Relaxed structures from a DFT study of a neutral Sb atom on Si's site in clean Si(001)-2×1

They can include metastable forms and reference structures, such as a clean host or a free molecule. Learned potentials proposed many of the starting structures, and made any amorphous part.

A slab (H32SbSi223, net moment 1 μB), relaxed in r2SCAN+rVV10 with the first 64 atoms held:
256
Lattice="15.3748 0 0 0 15.3748 0 0 0 32.5" pbc="T T F"
H 1.133 1.922 6
H 2.711 1.922 6
H 4.977 1.922 6
H 6.554 1.922 6
H 8.82 1.922 6
H 10.398 1.922 6
H 12.664 1.922 6
H 14.242 1.922 6
H 1.133 5.766 6
H 2.711 5.766 6
H 4.977 5.766 6
H 6.554 5.766 6
H 8.82 5.766 6
H 10.398 5.766 6
H 12.664 5.766 6
H 14.242 5.766 6
H 1.133 9.609 6
H 2.711 9.609 6
H 4.977 9.609 6
H 6.554 9.609 6
H 8.82 9.609 6
H 10.398 9.609 6
H 12.664 9.609 6
H 14.242 9.609 6
H 1.133 13.453 6
H 2.711 13.453 6
H 4.977 13.453 6
H 6.554 13.453 6
H 8.82 13.453 6
H 10.398 13.453 6
H 12.664 13.453 6
H 14.242 13.453 6
Si 0 1.922 6.968
Si 3.844 1.922 6.968
Si 7.687 1.922 6.968
Si 11.531 1.922 6.968
Si 0 5.766 6.968
Si 3.844 5.766 6.968
Si 7.687 5.766 6.968
Si 11.531 5.766 6.968
Si 0 9.609 6.968
Si 3.844 9.609 6.968
Si 7.687 9.609 6.968
Si 11.531 9.609 6.968
Si 0 13.453 6.968
Si 3.844 13.453 6.968
Si 7.687 13.453 6.968
Si 11.531 13.453 6.968
Si 0 0 8.327
Si 3.844 0 8.327
Si 7.687 0 8.327
Si 11.531 0 8.327
Si 0 3.844 8.327
Si 3.844 3.844 8.327
Si 7.687 3.844 8.327
Si 11.531 3.844 8.327
Si 0 7.687 8.327
Si 3.844 7.687 8.327
Si 7.687 7.687 8.327
Si 11.531 7.687 8.327
Si 0 11.531 8.327
Si 3.844 11.531 8.327
Si 7.687 11.531 8.327
Si 11.531 11.531 8.327
Si 1.922 0.001 9.679
Si 5.766 0 9.688
Si 9.61 0 9.68
Si 13.453 0 9.688
Si 1.922 3.844 9.68
Si 5.765 3.844 9.688
Si 9.609 3.844 9.681
Si 13.453 3.844 9.688
Si 1.922 7.687 9.68
Si 5.766 7.687 9.688
Si 9.61 7.688 9.681
Si 13.453 7.687 9.688
Si 1.922 11.53 9.679
Si 5.765 11.531 9.688
Si 9.609 11.531 9.68
Si 13.453 11.531 9.688
Si 1.922 1.923 11.036
Si 9.609 1.922 11.036
Si 1.922 5.766 11.035
Si 9.609 5.766 11.036
Si 1.922 9.608 11.036
Si 9.609 9.609 11.036
Si 1.922 13.453 11.031
Si 5.765 13.453 11.05
Si 9.609 13.453 11.035
Si 5.765 1.922 11.05
Si 13.454 1.922 11.05
Si 5.765 5.766 11.05
Si 13.453 5.766 11.05
Si 5.765 9.609 11.05
Si 13.453 9.609 11.05
Si 13.454 13.453 11.05
Si 0.009 1.922 12.403
Si 3.835 1.923 12.402
Si 7.695 1.921 12.402
Si 11.523 1.922 12.402
Si 0.009 5.765 12.401
Si 3.834 5.766 12.401
Si 7.696 5.766 12.402
Si 11.523 5.765 12.402
Si 0.009 9.609 12.402
Si 3.835 9.609 12.402
Si 7.695 9.609 12.402
Si 11.523 9.61 12.402
Si 0.012 13.453 12.398
Si 3.832 13.453 12.398
Si 7.696 13.453 12.4
Si 11.522 13.453 12.4
Si 7.696 -0.001 13.761
Si 11.515 0 13.76
Si 0.018 3.844 13.762
Si 3.833 3.845 13.762
Si 7.703 3.843 13.76
Si 11.523 3.844 13.761
Si 0.011 7.686 13.762
Si 3.826 7.687 13.761
Si 7.695 7.687 13.761
Si 11.515 7.688 13.76
Si 0.02 11.533 13.758
Si 3.83 11.533 13.759
Si 7.703 11.532 13.76
Si 11.522 11.532 13.761
Si 0.014 15.373 13.759
Si 3.824 15.373 13.758
Si 5.77 3.843 15.092
Si 9.613 3.841 15.145
Si 13.459 3.844 15.094
Si 5.76 7.688 15.094
Si 9.605 7.69 15.145
Si 13.449 7.688 15.092
Si 5.766 11.537 15.087
Si 9.613 11.533 15.147
Si 13.462 11.537 15.088
Si 5.757 15.369 15.088
Si 9.605 15.373 15.147
Si 13.452 15.369 15.086
Si 1.919 0.001 15.15
Si 1.926 3.844 15.15
Si 1.919 7.687 15.15
Si 1.925 11.53 15.15
Si 5.755 1.916 16.431
Si 13.463 1.914 16.432
Si 5.763 5.765 16.443
Si 13.455 5.767 16.443
Si 5.755 9.617 16.432
Si 13.463 9.615 16.431
Si 5.764 13.452 16.443
Si 13.455 13.454 16.443
Si 1.922 1.924 16.523
Si 9.609 1.92 16.517
Si 1.922 5.766 16.522
Si 9.609 5.766 16.513
Si 1.922 9.607 16.523
Si 9.609 9.611 16.517
Si 1.922 13.453 16.52
Si 9.609 13.453 16.521
Si 3.885 1.922 17.843
Si 7.635 1.905 17.824
Si 11.582 1.904 17.824
Si 15.335 1.921 17.843
Si 3.885 5.764 17.845
Si 7.651 5.765 17.836
Si 11.567 5.766 17.835
Si 15.335 5.767 17.844
Si 3.884 9.61 17.843
Si 7.636 9.627 17.824
Si 11.583 9.625 17.823
Si 15.334 9.609 17.842
Si 3.883 13.451 17.841
Si 7.646 13.452 17.841
Si 11.572 13.454 17.84
Si 15.336 13.455 17.841
Si 3.926 -0.001 19.199
Si 15.34 0.001 19.204
Si 3.882 3.844 19.207
Si 7.577 3.828 19.177
Si 11.599 3.829 19.173
Si 15.291 3.845 19.202
Si 3.928 7.686 19.202
Si 7.619 7.703 19.174
Si 11.641 7.703 19.176
Si 15.337 7.687 19.206
Si 3.88 11.531 19.205
Si 7.609 11.534 19.206
Si 11.569 11.534 19.201
Si 15.293 11.532 19.198
Si 7.649 15.371 19.202
Si 11.609 15.372 19.206
Si 9.586 3.666 20.335
Si 9.633 7.864 20.335
Si 1.952 0 20.439
Si 1.893 3.842 20.439
Si 1.951 7.692 20.44
Si 1.891 11.533 20.439
Si 9.588 11.55 20.445
Si 9.631 15.354 20.446
Si 13.481 -0.001 20.678
Si 5.738 3.839 20.695
Si 13.426 3.84 20.69
Si 5.793 7.691 20.691
Si 13.481 7.692 20.693
Si 5.738 11.532 20.68
Si 13.427 11.534 20.674
Si 5.792 15.371 20.676
Si 1.924 1.921 21.773
Si 9.614 1.867 21.805
Si 1.922 5.767 21.764
Sb 9.609 5.765 21.77
Si 1.92 9.613 21.773
Si 9.606 9.663 21.805
Si 1.921 13.454 21.773
Si 9.609 13.452 21.785
Si 5.767 1.911 22.086
Si 13.454 1.919 22.086
Si 5.748 5.768 22.099
Si 13.471 5.763 22.098
Si 5.765 9.613 22.088
Si 13.452 9.619 22.084
Si 5.767 13.453 22.083
Si 13.452 13.452 22.08
Si 3.733 1.812 23.321
Si 11.425 1.823 23.324
Si 0.115 2.027 23.317
Si 7.796 2.009 23.327
Si 0.13 5.655 23.319
Si 3.713 5.874 23.319
Si 3.729 9.505 23.318
Si 11.424 9.521 23.326
Si 0.111 9.718 23.319
Si 7.795 9.709 23.326
Si 0.11 13.344 23.316
Si 7.798 13.345 23.318
Si 3.732 13.56 23.317
Si 11.423 13.56 23.316
Si 7.681 5.673 23.499
Si 11.537 5.857 23.498
Si 2.853 3.838 24.059
Si 10.572 3.83 24.127
Si 0.99 7.691 24.057
Si 8.648 7.701 24.125
Si 2.846 11.534 24.053
Si 10.545 11.544 24.052
Si 0.99 15.371 24.053
Si 8.68 15.361 24.051
Si 10.897 -0.001 24.766
Si 0.633 3.838 24.778
Si 8.33 3.797 24.815
Si 3.208 7.692 24.777
Si 10.889 7.733 24.813
Si 0.626 11.532 24.777
Si 8.328 11.532 24.768
Si 3.21 15.372 24.775

A slab (H32SbSi223, net moment 1 μB), relaxed in r2SCAN+rVV10 with the first 64 atoms held:
256
Lattice="15.3748 0 0 0 15.3748 0 0 0 32.5" pbc="T T F"
H 1.133 1.922 6
H 2.711 1.922 6
H 4.977 1.922 6
H 6.554 1.922 6
H 8.82 1.922 6
H 10.398 1.922 6
H 12.664 1.922 6
H 14.242 1.922 6
H 1.133 5.766 6
H 2.711 5.766 6
H 4.977 5.766 6
H 6.554 5.766 6
H 8.82 5.766 6
H 10.398 5.766 6
H 12.664 5.766 6
H 14.242 5.766 6
H 1.133 9.609 6
H 2.711 9.609 6
H 4.977 9.609 6
H 6.554 9.609 6
H 8.82 9.609 6
H 10.398 9.609 6
H 12.664 9.609 6
H 14.242 9.609 6
H 1.133 13.453 6
H 2.711 13.453 6
H 4.977 13.453 6
H 6.554 13.453 6
H 8.82 13.453 6
H 10.398 13.453 6
H 12.664 13.453 6
H 14.242 13.453 6
Si 0 1.922 6.968
Si 3.844 1.922 6.968
Si 7.687 1.922 6.968
Si 11.531 1.922 6.968
Si 0 5.766 6.968
Si 3.844 5.766 6.968
Si 7.687 5.766 6.968
Si 11.531 5.766 6.968
Si 0 9.609 6.968
Si 3.844 9.609 6.968
Si 7.687 9.609 6.968
Si 11.531 9.609 6.968
Si 0 13.453 6.968
Si 3.844 13.453 6.968
Si 7.687 13.453 6.968
Si 11.531 13.453 6.968
Si 0 0 8.327
Si 3.844 0 8.327
Si 7.687 0 8.327
Si 11.531 0 8.327
Si 0 3.844 8.327
Si 3.844 3.844 8.327
Si 7.687 3.844 8.327
Si 11.531 3.844 8.327
Si 0 7.687 8.327
Si 3.844 7.687 8.327
Si 7.687 7.687 8.327
Si 11.531 7.687 8.327
Si 0 11.531 8.327
Si 3.844 11.531 8.327
Si 7.687 11.531 8.327
Si 11.531 11.531 8.327
Si 1.922 0.001 9.679
Si 5.765 0 9.688
Si 9.609 0 9.68
Si 13.453 0 9.688
Si 1.922 3.844 9.68
Si 5.766 3.844 9.688
Si 9.61 3.844 9.681
Si 13.453 3.844 9.688
Si 1.922 7.687 9.68
Si 5.765 7.687 9.688
Si 9.609 7.687 9.681
Si 13.453 7.687 9.688
Si 1.922 11.53 9.679
Si 5.766 11.531 9.688
Si 9.61 11.531 9.68
Si 13.453 11.531 9.688
Si 1.922 1.923 11.036
Si 9.609 1.922 11.036
Si 1.922 5.766 11.035
Si 9.609 5.766 11.036
Si 1.922 9.608 11.036
Si 9.609 9.609 11.036
Si 1.922 13.453 11.031
Si 5.765 13.453 11.05
Si 9.609 13.453 11.035
Si 13.454 13.453 11.05
Si 5.765 1.922 11.05
Si 13.453 1.922 11.05
Si 5.765 5.766 11.05
Si 13.453 5.766 11.05
Si 5.765 9.609 11.05
Si 13.453 9.609 11.05
Si 0.009 1.922 12.402
Si 3.835 1.922 12.403
Si 7.695 1.921 12.402
Si 11.523 1.921 12.402
Si 0.009 5.765 12.402
Si 3.835 5.766 12.402
Si 7.696 5.765 12.402
Si 11.523 5.766 12.402
Si 0.009 9.609 12.403
Si 3.835 9.609 12.402
Si 7.695 9.61 12.402
Si 11.523 9.61 12.402
Si 0.012 13.452 12.398
Si 3.832 13.453 12.398
Si 7.696 13.453 12.4
Si 11.522 13.453 12.4
Si 3.83 -0.002 13.759
Si 7.703 -0.001 13.76
Si 11.522 -0.001 13.761
Si 0.011 3.844 13.762
Si 3.827 3.845 13.762
Si 7.695 3.843 13.761
Si 11.515 3.844 13.76
Si 0.017 7.686 13.762
Si 3.833 7.687 13.762
Si 7.703 7.687 13.76
Si 11.523 7.688 13.761
Si 0.014 11.533 13.759
Si 3.824 11.533 13.758
Si 7.696 11.532 13.761
Si 11.515 11.532 13.76
Si 0.02 15.373 13.758
Si 5.76 3.844 15.094
Si 9.605 3.841 15.146
Si 13.449 3.843 15.092
Si 5.77 7.688 15.092
Si 9.613 7.69 15.146
Si 13.458 7.687 15.094
Si 5.757 11.538 15.088
Si 9.605 11.533 15.147
Si 13.452 11.537 15.087
Si 5.766 15.369 15.087
Si 9.613 15.372 15.147
Si 13.462 15.368 15.088
Si 1.926 0.001 15.15
Si 1.919 3.844 15.151
Si 1.926 7.687 15.151
Si 1.919 11.53 15.15
Si 5.756 1.914 16.432
Si 13.463 1.915 16.43
Si 5.764 5.767 16.444
Si 13.454 5.764 16.443
Si 5.756 9.616 16.431
Si 13.463 9.617 16.431
Si 5.764 13.454 16.444
Si 13.455 13.452 16.444
Si 1.922 1.924 16.523
Si 9.609 1.92 16.517
Si 1.922 5.766 16.522
Si 9.609 5.766 16.513
Si 1.923 9.607 16.523
Si 9.609 9.611 16.517
Si 1.922 13.453 16.52
Si 9.609 13.453 16.521
Si 3.885 1.92 17.844
Si 7.635 1.904 17.825
Si 11.583 1.905 17.823
Si 15.334 1.922 17.842
Si 3.885 5.767 17.845
Si 7.651 5.767 17.837
Si 11.567 5.764 17.836
Si 15.334 5.764 17.844
Si 3.885 9.61 17.844
Si 7.635 9.627 17.824
Si 11.583 9.627 17.824
Si 15.334 9.611 17.843
Si 3.883 13.454 17.843
Si 7.647 13.454 17.842
Si 11.572 13.452 17.84
Si 15.336 13.451 17.841
Si 3.879 0 19.206
Si 15.293 -0.001 19.199
Si 3.928 3.845 19.202
Si 7.619 3.829 19.174
Si 11.64 3.827 19.177
Si 15.335 3.844 19.205
Si 3.884 7.688 19.207
Si 7.577 7.705 19.179
Si 11.599 7.702 19.173
Si 15.291 7.686 19.201
Si 3.926 11.532 19.201
Si 7.649 11.534 19.204
Si 11.609 11.534 19.206
Si 15.341 11.531 19.204
Si 7.609 15.372 19.207
Si 11.568 15.372 19.202
Si 9.632 3.664 20.337
Si 9.586 7.866 20.337
Si 1.891 0 20.44
Si 1.95 3.84 20.437
Si 1.893 7.692 20.437
Si 1.952 11.531 20.441
Si 9.632 11.551 20.446
Si 9.587 15.355 20.447
Si 5.793 3.84 20.692
Si 13.48 3.838 20.694
Si 5.739 7.693 20.697
Si 13.426 7.69 20.689
Si 5.792 11.534 20.678
Si 13.481 11.533 20.678
Si 5.738 15.372 20.681
Si 13.426 15.373 20.674
Si 1.92 1.922 21.774
Si 9.602 1.866 21.808
Si 1.921 5.766 21.759
Sb 9.609 5.765 21.766
Si 1.922 9.609 21.775
Si 9.616 9.665 21.807
Si 1.921 13.453 21.773
Si 9.61 13.453 21.786
Si 5.763 1.917 22.088
Si 13.45 1.912 22.086
Si 5.748 5.764 22.1
Si 13.471 5.767 22.098
Si 5.768 9.62 22.09
Si 13.456 9.613 22.083
Si 5.767 13.451 22.085
Si 13.452 13.455 22.079
Si 0.11 1.811 23.32
Si 7.79 1.819 23.329
Si 3.728 2.03 23.318
Si 11.422 2.009 23.327
Si 3.71 5.658 23.315
Si 0.132 5.873 23.314
Si 0.113 9.5 23.318
Si 7.799 9.524 23.329
Si 3.731 9.721 23.322
Si 11.431 9.711 23.325
Si 3.731 13.348 23.317
Si 11.423 13.349 23.315
Si 0.109 13.559 23.314
Si 7.8 13.556 23.319
Si 11.536 5.674 23.497
Si 7.683 5.857 23.499
Si 2.852 0 24.054
Si 0.995 3.837 24.055
Si 8.638 3.826 24.131
Si 2.846 7.694 24.054
Si 10.582 7.705 24.128
Si 0.981 11.531 24.056
Si 8.689 11.543 24.051
Si 10.541 15.362 24.052
Si 3.213 3.843 24.779
Si 10.879 3.798 24.807
Si 0.627 7.687 24.779
Si 8.342 7.733 24.808
Si 3.201 11.536 24.772
Si 10.908 11.535 24.768
Si 0.632 15.371 24.773
Si 8.324 15.369 24.768

A slab (H32SbSi223, net moment 1 μB), relaxed in r2SCAN+rVV10 with the first 64 atoms held:
256
Lattice="15.3748 0 0 0 15.3748 0 0 0 32.5" pbc="T T F"
H 1.133 1.922 6
H 2.711 1.922 6
H 4.977 1.922 6
H 6.554 1.922 6
H 8.82 1.922 6
H 10.398 1.922 6
H 12.664 1.922 6
H 14.242 1.922 6
H 1.133 5.766 6
H 2.711 5.766 6
H 4.977 5.766 6
H 6.554 5.766 6
H 8.82 5.766 6
H 10.398 5.766 6
H 12.664 5.766 6
H 14.242 5.766 6
H 1.133 9.609 6
H 2.711 9.609 6
H 4.977 9.609 6
H 6.554 9.609 6
H 8.82 9.609 6
H 10.398 9.609 6
H 12.664 9.609 6
H 14.242 9.609 6
H 1.133 13.453 6
H 2.711 13.453 6
H 4.977 13.453 6
H 6.554 13.453 6
H 8.82 13.453 6
H 10.398 13.453 6
H 12.664 13.453 6
H 14.242 13.453 6
Si 0 1.922 6.968
Si 3.844 1.922 6.968
Si 7.687 1.922 6.968
Si 11.531 1.922 6.968
Si 0 5.766 6.968
Si 3.844 5.766 6.968
Si 7.687 5.766 6.968
Si 11.531 5.766 6.968
Si 0 9.609 6.968
Si 3.844 9.609 6.968
Si 7.687 9.609 6.968
Si 11.531 9.609 6.968
Si 0 13.453 6.968
Si 3.844 13.453 6.968
Si 7.687 13.453 6.968
Si 11.531 13.453 6.968
Si 0 0 8.327
Si 3.844 0 8.327
Si 7.687 0 8.327
Si 11.531 0 8.327
Si 0 3.844 8.327
Si 3.844 3.844 8.327
Si 7.687 3.844 8.327
Si 11.531 3.844 8.327
Si 0 7.687 8.327
Si 3.844 7.687 8.327
Si 7.687 7.687 8.327
Si 11.531 7.687 8.327
Si 0 11.531 8.327
Si 3.844 11.531 8.327
Si 7.687 11.531 8.327
Si 11.531 11.531 8.327
Si 1.922 0 9.681
Si 5.766 0 9.688
Si 9.609 0 9.681
Si 13.453 0 9.685
Si 1.922 3.843 9.681
Si 5.765 3.843 9.688
Si 9.609 3.843 9.681
Si 13.453 3.843 9.688
Si 1.922 7.687 9.681
Si 5.766 7.687 9.688
Si 9.61 7.687 9.681
Si 13.453 7.687 9.688
Si 1.922 11.532 9.681
Si 5.765 11.532 9.688
Si 9.609 11.532 9.681
Si 13.453 11.532 9.688
Si 1.922 1.921 11.037
Si 5.765 1.921 11.05
Si 9.61 1.921 11.037
Si 13.453 1.92 11.047
Si 1.921 5.765 11.036
Si 5.766 5.765 11.05
Si 9.61 5.765 11.036
Si 13.453 5.766 11.049
Si 1.921 9.61 11.036
Si 5.766 9.609 11.05
Si 9.61 9.61 11.036
Si 13.453 9.609 11.049
Si 1.922 13.454 11.037
Si 5.766 13.454 11.05
Si 9.61 13.454 11.037
Si 13.453 13.455 11.047
Si 0.006 1.918 12.4
Si 3.836 1.92 12.402
Si 7.695 1.919 12.402
Si 11.525 1.919 12.4
Si 0.007 5.765 12.402
Si 3.835 5.764 12.401
Si 7.696 5.764 12.401
Si 11.524 5.765 12.402
Si 0.007 9.61 12.402
Si 3.835 9.611 12.401
Si 7.696 9.61 12.401
Si 11.524 9.61 12.402
Si 0.006 13.456 12.4
Si 3.836 13.455 12.402
Si 7.695 13.455 12.402
Si 11.525 13.456 12.4
Si 0.009 0 13.765
Si 3.827 0 13.764
Si 7.697 0 13.765
Si 11.516 0 13.764
Si 0.01 3.84 13.757
Si 3.833 3.843 13.761
Si 7.705 3.842 13.76
Si 11.528 3.84 13.757
Si 0.006 7.687 13.761
Si 3.825 7.688 13.758
Si 7.699 7.687 13.759
Si 11.518 7.688 13.76
Si 0.01 11.534 13.757
Si 3.833 11.533 13.761
Si 7.705 11.532 13.76
Si 11.528 11.535 13.757
Si 5.76 0 15.098
Si 13.449 0 15.099
Si 1.919 3.834 15.139
Si 5.77 3.838 15.093
Si 9.619 3.833 15.138
Si 13.457 3.842 15.098
Si 1.916 7.688 15.145
Si 5.761 7.687 15.087
Si 9.608 7.687 15.144
Si 13.448 7.687 15.099
Si 1.919 11.541 15.139
Si 5.77 11.537 15.093
Si 9.619 11.541 15.138
Si 13.457 11.533 15.098
Si 1.918 0 15.151
Si 9.606 0 15.151
Si 5.765 1.921 16.449
Si 13.454 1.921 16.449
Si 5.765 5.766 16.433
Si 13.453 5.764 16.446
Si 5.765 9.609 16.434
Si 13.453 9.61 16.447
Si 5.765 13.454 16.449
Si 13.454 13.454 16.448
Si 1.92 1.921 16.522
Si 9.611 1.921 16.522
Si 1.904 5.755 16.504
Si 9.627 5.755 16.502
Si 1.904 9.619 16.503
Si 9.627 9.62 16.502
Si 1.92 13.454 16.522
Si 9.611 13.454 16.522
Si 3.882 1.919 17.845
Si 7.649 1.918 17.844
Si 11.571 1.921 17.845
Si 15.336 1.921 17.847
Si 3.87 5.729 17.813
Si 7.661 5.73 17.811
Si 11.572 5.763 17.847
Si 15.333 5.762 17.848
Si 3.87 9.646 17.812
Si 7.661 9.645 17.811
Si 11.572 9.612 17.848
Si 15.333 9.613 17.847
Si 3.882 13.456 17.845
Si 7.649 13.457 17.844
Si 11.571 13.454 17.845
Si 15.336 13.454 17.847
Si 3.77 7.687 19.092
Si 7.806 7.687 19.089
Si 3.919 0 19.21
Si 7.656 0 19.211
Si 11.609 0 19.206
Si 15.342 0 19.207
Si 3.868 3.836 19.213
Si 7.617 3.837 19.211
Si 11.57 3.841 19.207
Si 15.296 3.842 19.209
Si 11.623 7.687 19.206
Si 15.322 7.688 19.204
Si 3.868 11.539 19.213
Si 7.617 11.538 19.211
Si 11.57 11.533 19.207
Si 15.296 11.533 19.209
Si 1.947 0 20.454
Si 9.639 0 20.454
Si 1.89 3.838 20.459
Si 9.589 3.837 20.45
Si 1.906 7.688 20.473
Si 9.672 7.687 20.478
Si 1.89 11.537 20.459
Si 9.589 11.538 20.451
Si 5.793 0 20.681
Si 13.481 0 20.675
Si 5.737 3.803 20.676
Si 13.426 3.842 20.684
Sb 5.796 7.687 20.707
Si 13.479 7.687 20.687
Si 13.426 11.533 20.684
Si 5.737 11.572 20.676
Si 1.922 1.918 21.789
Si 9.61 1.92 21.786
Si 9.605 5.749 21.791
Si 1.925 5.757 21.791
Si 1.925 9.619 21.79
Si 9.605 9.625 21.789
Si 1.921 13.458 21.79
Si 9.609 13.454 21.787
Si 5.766 1.904 22.097
Si 13.454 1.917 22.08
Si 13.455 5.764 22.086
Si 13.455 9.611 22.086
Si 5.765 13.471 22.098
Si 13.454 13.458 22.08
Si 5.756 5.594 22.227
Si 5.757 9.781 22.227
Si 3.729 1.816 23.331
Si 11.426 1.815 23.319
Si 0.107 2.017 23.321
Si 7.803 2.024 23.328
Si 0.112 5.663 23.328
Si 11.42 5.858 23.324
Si 11.42 9.518 23.323
Si 0.113 9.711 23.327
Si 7.802 13.349 23.329
Si 0.106 13.356 23.322
Si 3.728 13.56 23.331
Si 11.426 13.562 23.319
Si 7.833 5.629 23.372
Si 3.696 5.851 23.371
Si 3.696 9.525 23.371
Si 7.833 9.744 23.371
Si 0.992 -0.001 24.062
Si 8.681 -0.001 24.057
Si 2.827 3.821 24.092
Si 10.551 3.831 24.07
Si 0.989 7.687 24.07
Si 8.657 7.686 24.085
Si 10.551 11.545 24.07
Si 2.827 11.556 24.091
Si 3.215 0.001 24.783
Si 10.901 0.001 24.768
Si 0.603 3.834 24.777
Si 8.337 3.812 24.817
Si 3.21 7.689 24.814
Si 10.884 7.689 24.752
Si 0.603 11.539 24.777
Si 8.337 11.559 24.817
